Relaxed crystal structures

YZrRu2 (P4/mmm), relaxed in r2SCAN+rVV10:
{"group": "P4/mmm", "cell": {"a": 3.297, "c": 6.7}, "sites": [["Y", "1a", 0, 0, 0], ["Zr", "1b", 0, 0, 0.5], ["Ru", "2h", 0.5, 0.5, 0.2692]]}

La7Ru3 (Pnma), relaxed in r2SCAN+rVV10:
{"group": "Pnma", "cell": {"a": 7.233, "b": 23.613, "c": 6.802}, "sites": [["La", "4c", 0.1629, 0.25, 0.1286], ["La", "8d", 0.0786, 0.6145, 0.6374], ["La", "8d", 0.1733, 0.5229, 0.1783], ["La", "8d", 0.209, 0.6744, 0.1766], ["Ru", "4c", -0.014, 0.25, 0.5261], ["Ru", "8d", 0.1039, 0.0961, 0.975]]}

La (P63/mmc), no spin, relaxed in r2SCAN+rVV10:
{"group": "P6_3/mmc", "cell": {"a": 3.74, "c": 11.897}, "sites": [["La", "2a", 0, 0, 0], ["La", "2c", "1/3", "2/3", 0.25]]}

HfTi3 (P63/mmc), relaxed in r2SCAN+rVV10:
{"group": "P6_3/mmc", "cell": {"a": 6.008, "c": 4.712}, "sites": [["Hf", "2c", "1/3", "2/3", 0.25], ["Ti", "6h", 0.8386, 0.6772, 0.25]]}

HfTi3 (P6/mmm), relaxed in r2SCAN+rVV10:
{"group": "P6/mmm", "cell": {"a": 9.376, "c": 2.912}, "sites": [["Hf", "3f", 0.5, 0, 0], ["Ti", "1a", 0, 0, 0], ["Ti", "2d", "1/3", "2/3", 0.5], ["Ti", "6m", 0.1639, 0.3278, 0.5]]}

HfTi3 (P6/mmm), no spin, relaxed in r2SCAN+rVV10:
{"group": "P6/mmm", "cell": {"a": 9.292, "c": 2.93}, "sites": [["Hf", "3f", 0.5, 0, 0], ["Ti", "1a", 0, 0, 0], ["Ti", "2d", "1/3", "2/3", 0.5], ["Ti", "6m", 0.1639, 0.3278, 0.5]]}

Sc5Ru (C2/m), relaxed in r2SCAN+rVV10:
{"group": "C2/m", "cell": {"a": 11.154, "b": 3.304, "c": 7.695, "beta": 111.53}, "sites": [["Sc", "2a", 0, 0, 0], ["Sc", "4i", 0.3352, 0, 0.2099], ["Sc", "4i", 0.3647, 0, 0.6312], ["Ru", "2c", 0, 0, 0.5]]}

Sc5Ru (C2/m), no spin, relaxed in r2SCAN+rVV10:
{"group": "C2/m", "cell": {"a": 11.174, "b": 3.306, "c": 7.676, "beta": 111.81}, "sites": [["Sc", "2a", 0, 0, 0], ["Sc", "4i", 0.336, 0, 0.2134], ["Sc", "4i", 0.3642, 0, 0.6331], ["Ru", "2c", 0, 0, 0.5]]}

ScHfRu2 (Fm-3m), relaxed in r2SCAN+rVV10:
{"group": "Fm-3m", "cell": {"a": 6.394}, "sites": [["Sc", "4a", 0, 0, 0], ["Hf", "4b", 0.5, 0.5, 0.5], ["Ru", "8c", 0.25, 0.25, 0.25]]}
